Relaxed structures: Sc2GaSn3

The outermost plane of Sn on both faces of a (001) film of Sc2GaSn3 was replaced by Al, Zn or Ge. The film has 6 atoms in its cell. They relaxed, at the in-plane lattice that an earlier step gave it.

A (001) film of Sc2GaSn3, about 8 Å thick (on the ordered crystal's own axes), relaxed in PBEsol (GPAW):
6
Lattice="4.1285 0 0 0 4.1285 0 0 0 18.402" pbc="T T F"
Sn 2.064 2.064 6.444
Sc 0 0 6.879
Ga 2.064 0 9.201
Sn 0 2.064 9.201
Sc 2.064 2.064 11.523
Sn 0 0 11.958

A (001) film of Sc2GaSn3, about 8 Å thick (on the ordered crystal's own axes), relaxed in LDA (our DFT code):
6
Lattice="4.1285 0 0 0 4.1285 0 0 0 18.402" pbc="T T F"
Sn 2.064 2.064 6.497
Sc 0 0 6.912
Ga 2.064 0 9.201
Sn 0 2.064 9.201
Sc 2.064 2.064 11.49
Sn 0 0 11.905

A (001) film of Sc2GaSn3, about 8 Å thick (on the ordered crystal's own axes), relaxed in r2SCAN (our DFT code):
6
Lattice="4.1285 0 0 0 4.1285 0 0 0 18.402" pbc="T T F"
Sn 2.064 2.064 6.355
Sc 0 0 6.839
Ga 2.064 0 9.201
Sn 0 2.064 9.201
Sc 2.064 2.064 11.563
Sn 0 0 12.047

A (001) film of Sc2GaSn3, about 8 Å thick (on the ordered crystal's own axes), with Al for the outermost Sn, relaxed in PBEsol (GPAW):
6
Lattice="4.1285 0 0 0 4.1285 0 0 0 18.5" pbc="T T F"
Sc 0 0 7.029
Al 2.064 2.064 7.018
Ga 2.064 0 9.25
Sn 0 2.064 9.25
Al 0 0 11.482
Sc 2.064 2.064 11.471

A (001) film of Sc2GaSn3, about 8 Å thick (on the ordered crystal's own axes), with Al for the outermost Sn, relaxed in LDA (our DFT code):
6
Lattice="4.1285 0 0 0 4.1285 0 0 0 18.5" pbc="T T F"
Sc 0 0 7.094
Al 2.064 2.064 7.068
Ga 2.064 0 9.25
Sn 0 2.064 9.25
Al 0 0 11.432
Sc 2.064 2.064 11.406

A (001) film of Sc2GaSn3, about 8 Å thick (on the ordered crystal's own axes), with Al for the outermost Sn, relaxed in r2SCAN (our DFT code):
6
Lattice="4.1285 0 0 0 4.1285 0 0 0 18.5" pbc="T T F"
Sc 0 0 6.994
Al 2.064 2.064 6.996
Ga 2.064 0 9.25
Sn 0 2.064 9.25
Al 0 0 11.504
Sc 2.064 2.064 11.506

A (001) film of Sc2GaSn3, about 8 Å thick (on the ordered crystal's own axes), with Zn for the outermost Sn, relaxed in PBEsol (GPAW):
6
Lattice="4.1285 0 0 0 4.1285 0 0 0 18.5" pbc="T T F"
Sc 0 0 7.101
Zn 2.064 2.064 7.228
Ga 2.064 0 9.25
Sn 0 2.064 9.25
Zn 0 0 11.272
Sc 2.064 2.064 11.399

A (001) film of Sc2GaSn3, about 8 Å thick (on the ordered crystal's own axes), with Zn for the outermost Sn, relaxed in LDA (our DFT code):
6
Lattice="4.1285 0 0 0 4.1285 0 0 0 18.5" pbc="T T F"
Sc 0 0 7.168
Zn 2.064 2.064 7.295
Ga 2.064 0 9.25
Sn 0 2.064 9.25
Zn 0 0 11.205
Sc 2.064 2.064 11.332

A (001) film of Sc2GaSn3, about 8 Å thick (on the ordered crystal's own axes), with Zn for the outermost Sn, relaxed in r2SCAN (our DFT code):
6
Lattice="4.1285 0 0 0 4.1285 0 0 0 18.5" pbc="T T F"
Sc 0 0 7.065
Zn 2.064 2.064 7.208
Ga 2.064 0 9.25
Sn 0 2.064 9.25
Zn 0 0 11.292
Sc 2.064 2.064 11.435

A (001) film of Sc2GaSn3, about 8 Å thick (on the ordered crystal's own axes), with Ge for the outermost Sn, relaxed in PBEsol (GPAW):
6
Lattice="4.1285 0 0 0 4.1285 0 0 0 18.5" pbc="T T F"
Ge 2.064 2.064 6.724
Sc 0 0 6.913
Ga 2.064 0 9.25
Sn 0 2.064 9.25
Sc 2.064 2.064 11.587
Ge 0 0 11.776

A (001) film of Sc2GaSn3, about 8 Å thick (on the ordered crystal's own axes), with Ge for the outermost Sn, relaxed in LDA (our DFT code):
6
Lattice="4.1285 0 0 0 4.1285 0 0 0 18.5" pbc="T T F"
Ge 2.064 2.064 6.765
Sc 0 0 6.951
Ga 2.064 0 9.25
Sn 0 2.064 9.25
Sc 2.064 2.064 11.549
Ge 0 0 11.735

A (001) film of Sc2GaSn3, about 8 Å thick (on the ordered crystal's own axes), with Ge for the outermost Sn, relaxed in r2SCAN (our DFT code):
6
Lattice="4.1285 0 0 0 4.1285 0 0 0 18.5" pbc="T T F"
Ge 2.064 2.064 6.637
Sc 0 0 6.862
Ga 2.064 0 9.25
Sn 0 2.064 9.25
Sc 2.064 2.064 11.638
Ge 0 0 11.863
